Relaxed structures: In0.0625Al0.3125Ga0.625Sb/In0.3125Al0.3125Ga0.375Sb on In0.3125Ga0.6875Sb(001)

Each layer is strained to the substrate's lattice, and an alloy is one quasirandom cell.

Bulk In0.0625Al0.3125Ga0.625Sb, strained in its (001) plane (In0.0625Al0.3125Ga0.625Sb), relaxed in r2SCAN+rVV10:
{"group": "Pm", "cell": {"a": 8.825, "b": 8.825, "c": 12.147, "beta": 90.0}, "sites": [["Al", "1a", 0.9992, 0, 0.5626], ["Al", "1b", 0.5009, 0.5, 0.5634], ["Al", "1b", 0, 0.5, 0.062], ["Al", "2c", 0.2521, 0.2482, 0.3103], ["Ga", "1a", 0.5001, 0, 0.0621], ["Ga", "1a", 0.5008, 0, 0.563], ["Ga", "1a", 0.9996, 0, 0.0616], ["Ga", "1b", 0.5006, 0.5, 0.0623], ["Ga", "2c", 0.2521, 0.2476, 0.8147], ["Ga", "2c", 0.7473, 0.248, 0.3101], ["Ga", "2c", 0.748, 0.2475, 0.8149], ["In", "1b", 0.9995, 0.5, 0.563], ["Sb", "1a", 0.2511, 0, 0.1844], ["Sb", "1a", 0.2513, 0, 0.6876], ["Sb", "1a", 0.7485, 0, 0.185], ["Sb", "1a", 0.7487, 0, 0.6883], ["Sb", "1b", 0.2514, 0.5, 0.1868], ["Sb", "1b", 0.2591, 0.5, 0.6945], ["Sb", "1b", 0.7412, 0.5, 0.6953], ["Sb", "1b", 0.7489, 0.5, 0.1877], ["Sb", "2c", 0.5003, 0.2486, 0.9396], ["Sb", "2c", 0.5009, 0.2488, 0.4379], ["Sb", "2c", 0.9988, 0.2409, 0.4308], ["Sb", "2c", 0.9998, 0.2487, 0.937]]}

A superlattice of the two layers (17 Al, 24 Ga, 7 In and 48 Sb atoms), relaxed in r2SCAN:
96
Lattice="8.8247 0 0 0 8.8247 0 0 0 37.0358" pbc="T T T"
Al 0.015 0.02 0.716
Ga 4.399 0.021 0.701
Ga 0.014 4.39 0.699
Ga 4.397 4.391 0.67
Sb 2.22 0.019 2.246
Sb 6.604 0.005 2.22
Sb 2.225 4.389 2.204
Sb 6.598 4.406 2.176
Ga 6.591 2.225 3.723
Al 2.227 6.599 3.721
Ga 6.591 6.598 3.711
Al 2.227 2.222 3.76
Sb 8.806 2.289 5.207
Sb 8.812 6.535 5.19
Sb 4.427 2.216 5.298
Sb 4.421 6.607 5.281
Ga 4.422 4.415 6.817
Al 8.815 4.416 6.809
Al 4.423 8.821 6.821
In 8.817 8.821 6.813
Sb 2.217 4.413 8.333
Sb 6.608 4.415 8.345
Sb 2.288 -0.001 8.42
Sb 6.538 8.823 8.432
Ga 2.226 2.23 9.889
Ga 6.598 2.23 9.892
Ga 2.227 6.595 9.889
Ga 6.598 6.595 9.891
Sb 4.415 2.225 11.423
Sb 8.822 2.22 11.377
Sb 4.416 6.6 11.418
Sb 8.821 6.606 11.372
Ga 4.416 4.416 12.936
Ga 8.819 4.417 12.898
Ga 4.42 8.822 12.909
Al 8.821 8.822 12.889
Sb 2.198 4.422 14.413
Sb 6.625 4.416 14.436
Sb 2.207 8.816 14.405
Sb 6.618 8.822 14.432
Al 2.201 2.205 15.907
Ga 6.618 2.207 15.943
Al 2.202 6.62 15.946
Ga 6.618 6.619 15.955
Sb 0.01 2.213 17.445
Sb 4.399 2.206 17.43
Sb 4.414 6.624 17.47
Sb 8.82 6.613 17.484
Al 0.009 0.018 18.967
Ga 4.397 0.021 18.958
Al 0.013 4.395 19.01
Al 4.402 4.397 18.975
Sb 6.605 0.083 20.438
Sb 2.217 0.011 20.502
Sb 6.599 4.324 20.485
Sb 2.231 4.406 20.549
Ga 2.234 6.642 22.032
Ga 2.229 2.186 22.065
Al 6.592 2.183 22.074
In 6.592 6.637 22.072
Sb 0.01 2.2 23.542
Sb 4.396 2.113 23.638
Sb 0.114 6.621 23.587
Sb 4.299 6.707 23.682
In 0.036 0.005 25.277
Ga 4.358 0.001 25.278
In 0.052 4.404 25.275
In 4.37 4.404 25.274
Sb 6.521 8.743 26.827
Sb 6.62 4.501 26.92
Sb 2.287 0.012 26.954
Sb 2.216 4.4 27.047
Ga 2.233 2.182 28.501
In 6.603 2.183 28.486
Ga 2.23 6.641 28.499
Al 6.6 6.647 28.482
Sb 0.01 6.641 30.005
Sb 0.105 2.188 30.067
Sb 4.316 2.196 30.113
Sb 4.406 6.631 30.053
Al 0.042 4.421 31.548
Al 4.376 4.422 31.591
Al 0.037 8.818 31.576
Ga 4.372 8.818 31.598
Sb 6.617 0.078 33.032
Sb 6.631 4.332 33.023
Sb 2.2 4.432 33.159
Sb 2.206 8.804 33.163
Al 6.622 2.206 34.638
In 6.622 6.617 34.649
Ga 2.205 2.205 34.663
Ga 2.205 6.618 34.697
Sb 0.002 2.207 36.186
Sb 4.41 2.203 36.174
Sb 0.078 6.614 36.276
Sb 4.338 6.621 36.264
